Relaxed surfaces of La5W2O12 (C2/m)

Miller indices refer to the conventional cell with roughly a = 13.1 Å, b = 6.0 Å, c = 8.0 Å, beta = 107.9°. A slab's termination, or an adsorbate's site, needn't be the most stable one. Unless it was free, the lattice is the bulk crystal's, which may come from another functional.

A (11-2) slab (15 La, 36 O and 6 W atoms, net moment 3 μB), relaxed in r2SCAN+U with the first 19 atoms held:
57
Lattice="7.1369 0 0 0.0176 12.3522 0 0 0 24.8522" pbc="T T F"
O 0.719 11.177 9.881
O 6.993 4.143 10.335
O 0.078 8.396 10.331
O 3.629 2.192 10.351
O 3.421 10.299 10.362
W 1.663 9.497 10.464
O 2.726 7.648 10.611
La 4.448 0.045 11.081
La 1.344 2.358 11.096
La 4.699 4.23 11.175
La 0.917 6.101 11.255
La 4.949 8.414 11.27
O 6.672 0.812 11.739
W 0.615 11.315 11.887
O 2.183 0.064 12.019
O 2.404 4.317 12.015
O 5.768 6.268 11.999
O 5.994 10.513 11.989
O 1.559 9.635 12.47
O 3.161 6.95 6.696
O 2.701 4.127 6.896
O 5.797 5.939 6.93
O 6.204 10.19 7.174
O 2.451 12.141 7.209
W 4.105 5.243 7.357
O 5.158 3.507 7.717
La 6.835 8.069 7.836
La 0.218 12.149 7.846
La 3.935 10.467 7.853
La 3.441 1.856 7.972
La 0.24 4.153 7.988
O 1.932 9.017 8.431
O 1.11 2.024 8.604
W 2.98 7.154 8.582
O 4.974 0.065 8.679
O 1.196 6.245 8.742
O 4.705 8.186 8.804
O 3.923 5.458 9.271
O 5.476 3 13.081
O 4.693 0.271 13.548
O 1.066 2.212 13.611
O 1.151 6.434 13.75
O 4.424 8.395 13.676
W 6.418 1.304 13.769
O 0.347 11.792 13.919
La 2.021 4.306 14.363
La 5.956 6.603 14.378
La 2.564 0.391 14.519
La 2.059 8.663 14.504
La 5.479 10.344 14.502
O 4.241 4.95 14.634
W 5.293 3.215 14.995
O 6.964 8.671 15.143
O 3.212 10.623 15.18
O 3.601 2.519 15.422
O 6.697 4.33 15.457
O 6.237 1.507 15.655

A (11-2) slab with OH added as an adsorbate (1 H, 15 La, 37 O and 6 W atoms, net moment 2 μB), relaxed in r2SCAN+U with the first 19 atoms held:
59
Lattice="7.1369 0 0 0.0176 12.3522 0 0 0 24.8522" pbc="T T F"
O 3.161 6.95 6.697
O 2.701 4.127 6.897
O 5.797 5.939 6.93
O 6.204 10.19 7.175
O 2.451 12.141 7.209
W 4.105 5.243 7.358
O 5.158 3.507 7.717
La 6.835 8.069 7.836
La 0.218 12.149 7.847
La 3.935 10.467 7.853
La 3.441 1.856 7.973
La 0.24 4.153 7.988
O 1.932 9.017 8.431
O 1.11 2.024 8.605
W 2.98 7.154 8.583
O 4.974 0.065 8.68
O 1.196 6.245 8.742
O 4.705 8.186 8.804
O 3.923 5.458 9.271
O 0.703 11.258 9.948
O 3.597 2.136 10.331
O 7.016 4.123 10.321
O 0.012 8.419 10.288
O 3.477 10.374 10.297
W 1.669 9.499 10.433
O 2.691 7.694 10.617
La 4.487 0.041 11.046
La 1.323 2.342 11.052
La 4.716 4.207 11.18
La 0.92 6.126 11.261
La 4.934 8.422 11.268
O 6.713 0.76 11.727
W 0.613 11.341 11.944
O 2.385 4.289 12.014
O 5.778 6.272 12.023
O 2.199 0.024 12.103
O 6.051 10.495 12.085
O 1.607 9.605 12.412
O 5.437 2.944 13.067
O 4.825 0.244 13.584
O 0.952 2.12 13.614
O 1.235 6.494 13.691
O 4.465 8.397 13.688
W 6.356 1.389 13.789
O 0.319 11.86 13.984
La 2.064 4.313 14.338
La 6.002 6.591 14.391
La 2.571 0.347 14.531
La 2.115 8.626 14.477
La 5.533 10.308 14.572
O 4.247 5.02 14.887
O 3.545 2.449 15.015
O 6.836 4.323 15.034
W 5.268 3.292 15.203
O 7.02 8.65 15.159
O 3.26 10.614 15.187
O 6.203 1.555 15.701
O 5.05 3.615 17.105
H 5.448 2.923 17.643

A (11-2) slab with O added as an adsorbate (15 La, 37 O and 6 W atoms, net moment 3 μB), relaxed in r2SCAN+U with the first 19 atoms held:
58
Lattice="7.1369 0 0 0.0176 12.3522 0 0 0 24.8522" pbc="T T F"
O 3.161 6.95 6.697
O 2.701 4.127 6.897
O 5.797 5.939 6.93
O 6.204 10.19 7.175
O 2.451 12.141 7.209
W 4.105 5.243 7.358
O 5.158 3.507 7.717
La 6.835 8.069 7.836
La 0.218 12.149 7.847
La 3.935 10.467 7.853
La 3.441 1.856 7.973
La 0.24 4.153 7.988
O 1.932 9.017 8.431
O 1.11 2.024 8.605
W 2.98 7.154 8.583
O 4.974 0.065 8.68
O 1.196 6.245 8.742
O 4.705 8.186 8.804
O 3.923 5.458 9.271
O 0.705 11.249 9.951
O 6.988 4.142 10.332
O 0.018 8.419 10.27
O 3.477 10.376 10.297
O 3.591 2.159 10.354
W 1.68 9.489 10.423
O 2.698 7.679 10.62
La 4.479 0.062 11.065
La 1.31 2.358 11.065
La 4.662 4.292 11.237
La 4.95 8.452 11.241
La 0.888 6.138 11.251
O 6.748 0.717 11.757
W 0.637 11.301 11.947
O 2.337 4.328 12.016
O 5.78 6.321 12.031
O 2.199 0.005 12.104
O 6.061 10.485 12.102
O 1.608 9.555 12.404
O 5.467 2.903 13.002
O 4.719 0.233 13.569
O 1.073 2.199 13.61
O 4.45 8.431 13.638
W 6.435 1.272 13.783
O 1.167 6.449 13.768
O 0.377 11.787 14.008
La 2.003 4.306 14.341
O 4.266 4.932 14.439
La 2.243 8.62 14.413
La 2.571 0.399 14.541
La 5.959 6.612 14.45
La 5.48 10.37 14.607
W 5.285 3.21 14.914
O 3.208 10.613 15.138
O 0.02 8.681 15.285
O 3.594 2.564 15.403
O 6.677 4.328 15.389
O 6.21 1.518 15.652
O 5.95 8.475 16.092

A (11-2) slab with O added as an adsorbate (15 La, 37 O and 6 W atoms, net moment 3 μB), relaxed in r2SCAN+U with the first 19 atoms held:
58
Lattice="7.1369 0 0 0.0176 12.3522 0 0 0 24.8522" pbc="T T F"
O 3.161 6.95 6.697
O 2.701 4.127 6.897
O 5.797 5.939 6.93
O 6.204 10.19 7.175
O 2.451 12.141 7.209
W 4.105 5.243 7.358
O 5.158 3.507 7.717
La 6.835 8.069 7.836
La 0.218 12.149 7.847
La 3.935 10.467 7.853
La 3.441 1.856 7.973
La 0.24 4.153 7.988
O 1.932 9.017 8.431
O 1.11 2.024 8.605
W 2.98 7.154 8.583
O 4.974 0.065 8.68
O 1.196 6.245 8.742
O 4.705 8.186 8.804
O 3.923 5.458 9.271
O 0.717 11.219 9.921
O 3.59 2.155 10.341
O 7.023 4.15 10.325
O 0.015 8.405 10.289
O 3.482 10.365 10.3
W 1.678 9.48 10.431
O 2.699 7.681 10.619
La 4.473 0.045 11.062
La 1.332 2.38 11.09
La 4.702 4.228 11.167
La 0.914 6.136 11.279
La 4.934 8.433 11.264
O 6.75 0.718 11.63
W 0.633 11.329 11.893
O 5.754 6.277 12.046
O 2.19 0.017 12.099
O 2.399 4.333 12.067
O 6.057 10.5 12.084
O 1.603 9.586 12.404
O 5.592 2.805 12.882
O 4.73 0.235 13.607
W 6.385 1.378 13.65
O 1.083 2.189 13.657
O 1.173 6.506 13.725
O 4.417 8.436 13.683
O 0.259 11.976 13.934
La 1.93 4.316 14.413
La 5.983 6.665 14.405
La 2.078 8.673 14.499
La 5.45 10.359 14.543
La 2.607 0.47 14.561
O 4.174 5.1 15.084
O 6.975 8.713 15.136
O 3.187 10.656 15.186
O 3.488 2.618 15.304
O 6.704 4.486 15.272
O 6.049 1.905 15.486
W 5.104 3.564 15.78
O 5.022 3.733 17.474

A (11-2) slab with O added as an adsorbate (15 La, 37 O and 6 W atoms, net moment 3 μB), relaxed in r2SCAN+U with the first 19 atoms held:
58
Lattice="7.1369 0 0 0.0176 12.3522 0 0 0 24.8522" pbc="T T F"
O 3.161 6.95 6.697
O 2.701 4.127 6.897
O 5.797 5.939 6.93
O 6.204 10.19 7.175
O 2.451 12.141 7.209
W 4.105 5.243 7.358
O 5.158 3.507 7.717
La 6.835 8.069 7.836
La 0.218 12.149 7.847
La 3.935 10.467 7.853
La 3.441 1.856 7.973
La 0.24 4.153 7.988
O 1.932 9.017 8.431
O 1.11 2.024 8.605
W 2.98 7.154 8.583
O 4.974 0.065 8.68
O 1.196 6.245 8.742
O 4.705 8.186 8.804
O 3.923 5.458 9.271
O 0.713 11.251 9.934
O 3.598 2.152 10.335
O 7.011 4.137 10.33
O 7.148 8.422 10.288
O 3.478 10.373 10.293
W 1.668 9.497 10.427
O 2.689 7.695 10.62
La 4.475 0.041 11.029
La 1.333 2.371 11.043
La 4.712 4.204 11.255
La 0.909 6.138 11.264
La 4.928 8.437 11.261
O 6.723 0.765 11.675
W 0.633 11.341 11.93
O 5.764 6.299 12.042
O 2.197 0.049 12.089
O 2.351 4.309 12.065
O 6.056 10.516 12.07
O 1.609 9.607 12.407
O 5.431 2.973 13.123
O 4.798 0.266 13.557
O 0.962 2.153 13.617
W 6.358 1.4 13.664
O 1.185 6.527 13.713
O 4.439 8.456 13.686
O 0.338 11.868 13.962
La 1.894 4.339 14.391
La 5.988 6.678 14.397
La 2.587 0.438 14.54
La 2.102 8.688 14.493
La 5.515 10.366 14.551
O 4.123 5.135 14.973
O 7.003 8.711 15.146
O 3.236 10.69 15.174
O 3.405 2.624 15.264
O 6.681 4.503 15.269
O 5.982 1.904 15.493
W 5.039 3.596 15.673
O 4.921 3.792 17.363

A (11-2) slab (15 La, 36 O and 6 W atoms, net moment 3 μB), relaxed in r2SCAN+U with the first 19 atoms held:
57
Lattice="7.1369 0 0 0.0176 12.3522 0 0 0 24.8522" pbc="T T F"
O 3.161 6.95 6.697
O 2.701 4.127 6.897
O 5.797 5.939 6.93
O 6.204 10.19 7.175
O 2.451 12.141 7.209
W 4.105 5.243 7.358
O 5.158 3.507 7.717
La 6.835 8.069 7.836
La 0.218 12.149 7.847
La 3.935 10.467 7.853
La 3.441 1.856 7.973
La 0.24 4.153 7.988
O 1.932 9.017 8.431
O 1.11 2.024 8.605
W 2.98 7.154 8.583
O 4.974 0.065 8.68
O 1.196 6.245 8.742
O 4.705 8.186 8.804
O 3.923 5.458 9.271
O 0.736 11.187 9.918
O 3.551 2.159 10.337
O 7.026 4.184 10.307
O 0.023 8.389 10.296
O 3.492 10.358 10.311
W 1.693 9.462 10.433
O 2.709 7.665 10.622
La 4.479 0.071 11.064
La 1.287 2.388 11.092
La 4.677 4.243 11.168
La 0.904 6.14 11.288
La 4.939 8.436 11.269
O 6.79 0.636 11.589
W 0.654 11.295 11.885
O 2.382 4.337 12.105
O 5.743 6.276 12.08
O 6.072 10.472 12.107
O 2.221 12.338 12.123
O 1.622 9.541 12.41
O 5.735 2.664 12.545
O 4.714 0.266 13.607
W 6.391 1.377 13.616
O 1.084 2.203 13.682
O 4.412 8.445 13.702
O 1.147 6.506 13.756
O 0.251 11.987 13.932
La 1.889 4.334 14.45
La 5.966 6.701 14.434
La 2.075 8.676 14.509
La 5.444 10.38 14.537
La 2.59 0.472 14.568
O 4.114 5.162 15.21
O 6.965 8.733 15.157
O 3.177 10.669 15.2
O 6.028 1.91 15.45
O 6.685 4.53 15.395
O 3.418 2.635 15.471
W 5.064 3.574 15.625

A (11-2) slab with O2H added as an adsorbate (1 H, 15 La, 38 O and 6 W atoms, net moment 2 μB), relaxed in r2SCAN+U with the first 19 atoms held:
60
Lattice="7.1369 0 0 0.0176 12.3522 0 0 0 24.8522" pbc="T T F"
O 3.161 6.95 6.697
O 2.701 4.127 6.897
O 5.797 5.939 6.93
O 6.204 10.19 7.175
O 2.451 12.141 7.209
W 4.105 5.243 7.358
O 5.158 3.507 7.717
La 6.835 8.069 7.836
La 0.218 12.149 7.847
La 3.935 10.467 7.853
La 3.441 1.856 7.973
La 0.24 4.153 7.988
O 1.932 9.017 8.431
O 1.11 2.024 8.605
W 2.98 7.154 8.583
O 4.974 0.065 8.68
O 1.196 6.245 8.742
O 4.705 8.186 8.804
O 3.923 5.458 9.271
O 0.7 11.263 9.949
O 3.598 2.138 10.331
O 7.015 4.123 10.323
O 7.147 8.418 10.286
O 3.477 10.375 10.294
W 1.669 9.5 10.433
O 2.692 7.692 10.617
La 4.485 0.04 11.046
La 1.324 2.344 11.052
La 4.715 4.209 11.177
La 0.918 6.128 11.26
La 4.934 8.424 11.267
O 6.712 0.764 11.731
W 0.61 11.349 11.944
O 2.388 4.291 12.015
O 5.775 6.273 12.023
O 2.199 0.026 12.105
O 6.05 10.498 12.087
O 1.604 9.608 12.408
O 5.441 2.945 13.078
O 4.822 0.256 13.579
O 0.948 2.127 13.608
O 1.233 6.497 13.688
O 4.466 8.402 13.687
W 6.349 1.404 13.795
O 0.309 11.876 13.977
La 2.058 4.315 14.34
La 6 6.595 14.392
La 2.567 0.354 14.541
La 2.115 8.626 14.471
La 5.532 10.315 14.572
O 4.236 5.044 14.906
O 3.546 2.449 15.029
O 6.839 4.331 15.051
W 5.261 3.307 15.228
O 7.019 8.657 15.156
O 3.255 10.619 15.177
O 6.22 1.534 15.679
O 4.983 3.715 17.095
O 5.464 2.754 18.088
H 5.179 3.216 18.887

A (11-2) slab with O2H added as an adsorbate (1 H, 15 La, 38 O and 6 W atoms, net moment 2 μB), relaxed in r2SCAN+U with the first 19 atoms held:
60
Lattice="7.1369 0 0 0.0176 12.3522 0 0 0 24.8522" pbc="T T F"
O 3.161 6.95 6.697
O 2.701 4.127 6.897
O 5.797 5.939 6.93
O 6.204 10.19 7.175
O 2.451 12.141 7.209
W 4.105 5.243 7.358
O 5.158 3.507 7.717
La 6.835 8.069 7.836
La 0.218 12.149 7.847
La 3.935 10.467 7.853
La 3.441 1.856 7.973
La 0.24 4.153 7.988
O 1.932 9.017 8.431
O 1.11 2.024 8.605
W 2.98 7.154 8.583
O 4.974 0.065 8.68
O 1.196 6.245 8.742
O 4.705 8.186 8.804
O 3.923 5.458 9.271
O 0.708 11.249 9.943
O 3.593 2.15 10.337
O 6.99 4.125 10.325
O 0.016 8.424 10.281
O 3.48 10.377 10.294
W 1.675 9.493 10.431
O 2.695 7.69 10.618
La 4.486 0.055 11.043
La 1.311 2.35 11.053
La 4.673 4.253 11.229
La 0.914 6.12 11.254
La 4.937 8.439 11.261
O 6.726 0.735 11.725
W 0.621 11.327 11.932
O 2.346 4.287 12.016
O 5.788 6.3 12.008
O 2.2 0.017 12.104
O 6.063 10.486 12.092
O 1.619 9.595 12.409
O 5.468 2.877 13.034
O 4.822 0.218 13.564
O 0.941 2.121 13.622
O 1.215 6.496 13.7
O 4.473 8.408 13.69
W 6.373 1.347 13.79
O 0.319 11.861 13.989
La 2.026 4.313 14.384
La 6.014 6.621 14.374
La 2.578 0.336 14.521
La 2.121 8.628 14.478
O 4.264 5.005 14.557
La 5.532 10.312 14.583
O 3.505 2.449 14.871
W 5.219 3.315 15.067
O 6.785 4.349 15.116
O 7.033 8.67 15.168
O 3.261 10.604 15.201
O 6.154 1.532 15.665
O 4.694 3.567 16.948
O 3.439 4.375 17.072
H 3.129 3.991 17.9

A (11-2) slab (15 La, 36 O and 6 W atoms, net moment 3 μB), relaxed in r2SCAN+U with the first 19 atoms held:
57
Lattice="7.1369 0 0 0.0176 12.3522 0 0 0 24.8522" pbc="T T F"
O 3.161 6.95 6.697
O 2.701 4.127 6.897
O 5.797 5.939 6.93
O 6.204 10.19 7.175
O 2.451 12.141 7.209
W 4.105 5.243 7.358
O 5.158 3.507 7.717
La 6.835 8.069 7.836
La 0.218 12.149 7.847
La 3.935 10.467 7.853
La 3.441 1.856 7.973
La 0.24 4.153 7.988
O 1.932 9.017 8.431
O 1.11 2.024 8.605
W 2.98 7.154 8.583
O 4.974 0.065 8.68
O 1.196 6.245 8.742
O 4.705 8.186 8.804
O 3.923 5.458 9.271
O 0.707 11.249 9.943
O 3.598 2.14 10.322
O 7.013 4.123 10.327
O 0.014 8.416 10.292
O 3.48 10.37 10.298
W 1.672 9.494 10.432
O 2.696 7.691 10.619
La 4.476 0.04 11.049
La 1.332 2.35 11.053
La 4.708 4.213 11.167
La 0.925 6.125 11.274
La 4.939 8.416 11.277
O 6.711 0.749 11.705
W 0.621 11.335 11.934
O 2.387 4.304 12.019
O 5.781 6.267 12.045
O 2.189 0.035 12.102
O 6.056 10.495 12.089
O 1.613 9.604 12.411
O 5.303 2.914 13.073
O 4.803 0.235 13.59
O 0.916 2.173 13.57
W 6.368 1.34 13.743
O 1.236 6.509 13.702
O 4.471 8.408 13.702
O 0.32 11.868 13.987
La 2.052 4.298 14.376
La 6.041 6.614 14.419
La 2.121 8.655 14.486
La 2.575 0.397 14.56
La 5.524 10.319 14.58
O 4.287 5 14.942
W 5.324 3.288 15.049
O 3.453 2.467 15.087
O 7.028 8.668 15.186
O 3.264 10.629 15.207
O 6.872 4.418 15.266
O 6.182 1.637 15.69

A (11-2) slab (20 La, 48 O and 8 W atoms, net moment 4 μB), relaxed in r2SCAN+rVV10+U with the first 36 atoms held:
76
Lattice="7.1199 0 0 0.0302 12.314 0 0 0 28.1297" pbc="T T F"
O 3.625 2.185 11.593
O 6.98 4.129 11.578
O 0.085 8.368 11.572
O 3.426 10.267 11.604
W 1.67 9.466 11.704
O 2.728 7.622 11.855
La 4.439 0.045 12.321
La 1.344 2.35 12.336
La 4.693 4.216 12.414
La 0.921 6.083 12.493
La 4.946 8.388 12.508
O 6.657 0.811 12.973
W 0.625 11.281 13.125
O 5.761 6.247 13.236
O 5.989 10.48 13.225
O 2.181 0.064 13.257
O 2.405 4.304 13.251
O 1.567 9.602 13.708
O 5.391 3.047 14.422
O 4.747 0.271 14.873
O 0.969 2.169 14.905
O 1.197 6.402 14.893
O 4.553 8.345 14.878
W 6.332 1.368 15.005
O 0.301 11.838 15.156
La 2.011 4.261 15.622
La 6.036 6.566 15.637
La 2.265 8.433 15.715
La 2.489 0.29 15.809
La 5.614 10.299 15.794
O 4.23 5.027 16.274
W 5.288 3.183 16.425
O 3.531 2.382 16.526
O 3.333 10.464 16.537
O 6.873 4.281 16.558
O 7.097 8.52 16.552
O 3.16 6.926 7.939
O 2.694 4.107 8.149
O 5.794 5.916 8.178
O 6.201 10.164 8.428
O 2.458 12.105 8.46
W 4.101 5.222 8.606
O 5.15 3.49 8.972
La 6.83 8.037 9.08
La 3.937 10.427 9.105
La 0.229 12.114 9.102
La 3.435 1.848 9.223
La 0.249 4.142 9.236
O 1.937 8.992 9.671
W 2.981 7.132 9.825
O 1.113 2.015 9.873
O 4.961 0.062 9.951
O 1.198 6.225 9.975
O 4.702 8.16 10.037
O 3.918 5.438 10.518
O 0.731 11.169 11.142
O 6.227 1.48 16.988
O 3.04 7.211 17.612
O 2.256 4.489 18.092
O 1.967 0.273 18.179
O 5.76 6.424 18.155
W 3.977 5.517 18.304
O 5.845 10.634 18.257
O 5.021 3.657 18.459
La 6.709 8.508 18.894
La 3.523 10.801 18.906
La 6.729 0.535 19.028
La 3.021 2.222 19.025
La 0.127 4.612 19.049
O 1.807 9.159 19.157
W 2.857 7.427 19.523
O 4.5 0.544 19.669
O 0.756 2.485 19.702
O 1.164 6.733 19.951
O 4.264 8.542 19.981
O 3.797 5.723 20.191

A (001) slab (10 La, 24 O and 4 W atoms, net moment 1.1 μB), relaxed in r2SCAN+rVV10+U with the first 16 atoms held:
38
Lattice="5.8792 0 0 -2.9396 6.4847 0 0 0 29.6087" pbc="T T F"
O -1.468 3.423 12.131
O 1.468 3.423 12.131
W -1.675 5.258 12.704
W 1.675 5.258 12.704
O 1.472 0.608 13.277
O 4.407 0.608 13.277
La 0 2.42 14.001
O 0 4.855 13.96
O 2.94 4.797 14.198
La 2.94 0.354 15.411
O 1.462 2.189 15.894
O 4.417 2.189 15.894
La 2.94 4.031 16.499
O -1.462 5.873 17.104
O 1.462 5.873 17.104
La 0 1.223 17.588
La 2.94 2.903 7.932
O -1.578 4.583 8.479
O 1.578 4.583 8.479
La 2.94 6.393 8.967
O 1.501 1.813 9.451
O 4.378 1.813 9.451
La 0 3.687 9.957
O 2.94 5.76 11.222
La 2.94 1.608 11.413
O 0 5.666 11.45
O 2.94 3.146 18.813
La 0 5.628 18.986
O 0 3.185 19.056
O 1.441 0.941 19.725
O 4.438 0.941 19.725
W 1.656 2.832 20.353
W 4.223 2.832 20.353
O -1.533 4.669 20.725
O 1.533 4.669 20.725
La 2.94 6.482 21.331
O 0 2.343 21.515
O 2.94 2.296 21.754

A (11-1) slab (15 La, 36 O and 6 W atoms, net moment 5 μB), relaxed in r2SCAN+rVV10+U with the first 19 atoms held:
57
Lattice="7.1199 0 0 2.4575 8.7446 0 0 0 28.2588" pbc="T T F"
La 6.896 7.575 12.468
O 3.625 1.088 12.602
O 8.416 5.494 12.596
O 3.994 4.499 12.712
W 3.053 6.274 12.805
O 6.98 2.893 13.321
O 4.638 7.24 13.342
La 1.344 0.96 13.352
O 9.115 8.038 13.362
La 4.693 2.659 14.129
O 2.405 2.424 14.937
La 8.041 4.357 14.907
O 2.728 6.023 14.897
O 7.204 6.821 14.917
O 5.391 0.818 15.547
W 8.79 7.788 15.453
O 5.761 4.229 15.657
O 3.426 8.568 15.663
La 4.946 6.486 15.791
O 6.435 1.818 7.811
O 3.684 2.791 8.042
La 2.264 4.71 7.957
O 8.667 6.853 8.037
W 5.548 3.274 8.346
O 7.155 4.448 8.733
O 4.427 5.341 8.787
La 6.373 6.895 8.753
O 4.823 8.591 8.834
La 2.555 8.633 9.246
La 3.318 1.534 10.145
O 2.53 4.156 10.294
O 7.371 8.397 10.271
O 5.114 3.354 10.366
W 4.123 5.107 10.793
O 1.064 1.53 10.949
O 3.161 6.871 10.924
O 5.864 5.879 11.018
La 7.401 3.769 11.154
La 1.985 1.548 17.105
O 5.978 8.183 17.241
O 1.201 3.787 17.31
O 8.682 7.19 17.335
W 5.262 0.21 17.466
O 4.271 1.963 17.893
O 6.856 1.161 17.965
O 4.472 5.665 17.988
La 6.067 3.783 18.114
La 2.168 5.429 19.013
O 7.02 5.47 19.425
O 2.23 0.869 19.526
La 5.47 7.167 19.506
O 7.415 8.721 19.472
W 3.837 2.043 19.912
O 5.701 2.526 20.217
O 3.176 7.208 20.222
La 7.122 0.607 20.302
O 2.951 3.499 20.448

A (001) slab (20 La, 48 O and 8 W atoms, net moment 4 μB), relaxed in r2SCAN+rVV10+U with the first 26 atoms held:
76
Lattice="7.1199 0 0 -2.2652 10.7094 0 0 0 30.8213" pbc="T T F"
O -0.271 3.35 12.871
La 4.631 4.356 12.913
O 2.157 8.705 12.871
La -0.062 9.71 12.913
O 5.583 0.697 13.11
O 0.891 6.051 13.11
La 1.536 2.531 14.322
La 3.964 7.886 14.322
O 2.597 0.428 14.806
O 3.817 3.119 14.806
O 5.024 5.783 14.806
O -0.876 8.474 14.806
La 4.885 1.013 15.411
La 0.192 6.368 15.411
O 0.053 1.598 16.016
O 1.26 4.262 16.016
O 2.48 6.953 16.016
O 3.688 9.617 16.016
La 3.541 4.85 16.499
La -1.152 10.205 16.499
O 4.187 1.33 17.712
O -0.506 6.684 17.712
La 0.446 3.025 17.909
La 2.873 8.38 17.909
O 5.348 4.031 17.95
O 0.655 9.385 17.95
O 6.156 2.042 7.542
La 0.168 0.249 7.947
O 2.285 0.701 8.601
O 4.862 5.652 8.634
O -1.22 8.833 8.584
La 6.04 3.894 8.805
La 0.87 9.266 9.153
O 6.378 0.274 10.138
O 1.695 5.701 10.147
La 5.044 7.252 10.182
O 2.871 8.416 10.295
La 2.727 2.019 10.423
O 0.546 3.011 10.364
O 5.031 2.643 10.909
O 0.182 8.007 11.034
O -0.912 5.229 11.106
O 1.371 10.671 11.075
W 6.527 1.685 11.617
W 0.796 4.724 11.634
W 1.857 7.026 11.572
W 3.234 10.019 11.611
O 1.147 1.122 12.127
O 2.367 3.737 12.206
O 3.616 6.426 12.226
O 4.805 9.132 12.258
O 1.461 0.955 18.596
O 2.711 3.644 18.615
O 5.126 8.958 18.563
O 3.931 6.259 18.694
W 3.22 0.355 19.249
W 4.281 2.657 19.187
W 5.67 5.696 19.204
W -0.422 8.072 19.21
O 5.989 2.152 19.715
O 1.441 7.419 19.746
O 2.63 10.084 19.788
O 0.046 4.738 19.912
La 2.351 5.362 20.398
O 4.531 4.37 20.458
O -0.059 9.675 20.526
La 0.034 0.129 20.64
O 3.382 1.68 20.674
O -1.3 7.107 20.683
La 1.941 8.824 21.668
La 6.158 3.487 22.016
O 0.215 1.729 22.187
O 2.792 6.68 22.22
O 4.032 9.257 22.238
La 4.909 7.132 22.875
O -1.079 5.339 23.28

A (11-2) slab (30 La, 72 O and 12 W atoms, net moment 6 μB), relaxed in r2SCAN+rVV10+U with the first 38 atoms held:
114
Lattice="7.1199 0 0 0.0302 12.314 0 0 0 34.7312" pbc="T T F"
O 5.391 3.047 14.422
O 4.747 0.271 14.873
O 0.969 2.169 14.905
O 1.197 6.402 14.893
O 4.553 8.345 14.878
W 6.332 1.368 15.005
O 0.301 11.838 15.156
La 2.011 4.261 15.622
La 6.036 6.566 15.637
La 2.265 8.433 15.715
La 2.489 0.29 15.809
La 5.614 10.299 15.794
O 4.23 5.027 16.274
W 5.288 3.183 16.425
O 3.531 2.382 16.526
O 3.333 10.464 16.537
O 6.873 4.281 16.558
O 7.097 8.52 16.552
O 6.229 1.504 17.009
O 2.964 7.263 17.722
O 2.095 0.247 18.179
O 2.32 4.487 18.174
O 5.661 6.386 18.205
O 5.89 10.618 18.194
W 3.905 5.585 18.306
O 4.963 3.741 18.457
La 6.704 8.477 18.922
La 3.609 10.783 18.937
La 6.928 0.335 19.016
La 3.156 2.201 19.095
La 0.062 4.507 19.11
O 1.802 9.243 19.575
W 2.86 7.399 19.726
O 0.876 2.366 19.838
O 1.104 6.598 19.826
O 4.64 0.423 19.853
O 4.446 8.497 19.858
O 3.802 5.721 20.31
O 3.146 6.911 7.95
O 2.716 4.097 8.165
O 5.776 5.889 8.197
O 6.197 10.152 8.408
O 2.461 12.102 8.422
W 4.092 5.224 8.674
La 6.806 8.036 9.086
La 3.937 10.43 9.088
La 0.233 12.089 9.086
La 3.428 1.823 9.19
O 5.129 3.522 9.152
La 0.261 4.137 9.221
O 1.913 9.011 9.642
O 1.113 2.008 9.832
W 2.948 7.154 9.824
O 4.981 0.076 9.91
O 1.179 6.223 9.98
O 4.666 8.16 10.034
O 3.867 5.492 10.586
O 0.707 11.219 11.156
O 7.13 8.395 11.514
O 3.459 10.336 11.527
O 3.594 2.102 11.557
O 7.042 4.094 11.552
W 1.656 9.481 11.67
O 2.666 7.694 11.863
La 4.459 0.022 12.293
La 1.353 2.332 12.307
La 4.737 4.139 12.337
La 0.936 6.071 12.487
La 4.934 8.363 12.492
O 6.657 0.819 12.981
W 0.615 11.306 13.145
O 2.427 4.262 13.241
O 5.764 6.208 13.218
O 6.02 10.492 13.246
O 2.161 0.047 13.279
O 1.58 9.596 13.664
O 0.523 11.485 21.067
O 3.428 2.56 21.513
O 6.766 4.506 21.49
O 7.032 8.721 21.453
O 3.203 10.589 21.485
W 1.488 9.775 21.587
O 2.536 7.949 21.75
La 4.259 0.405 22.239
La 1.137 2.696 22.244
La 4.456 4.628 22.394
La 0.72 6.436 22.424
La 4.734 8.745 22.438
O 6.527 1.074 22.868
W 0.447 11.6 23.062
O 2.063 0.373 23.217
O 2.151 4.674 23.179
O 5.599 6.665 23.174
O 5.764 10.746 23.204
O 1.396 9.863 23.575
O 5.325 3.276 24.146
O 4.526 0.608 24.698
O 0.894 2.544 24.751
O 4.211 8.692 24.822
W 6.244 1.614 24.907
O 0.96 6.759 24.899
O 0.19 12.07 25.089
La 1.812 4.631 25.51
La 5.765 6.945 25.541
La 2.386 0.731 25.645
O 4.064 5.246 25.579
La 1.87 8.993 25.645
La 5.286 10.652 25.644
W 5.101 3.544 26.057
O 6.762 8.98 26.309
O 3.026 10.929 26.323
O 3.417 2.878 26.534
O 6.477 4.67 26.566
O 6.047 1.857 26.781
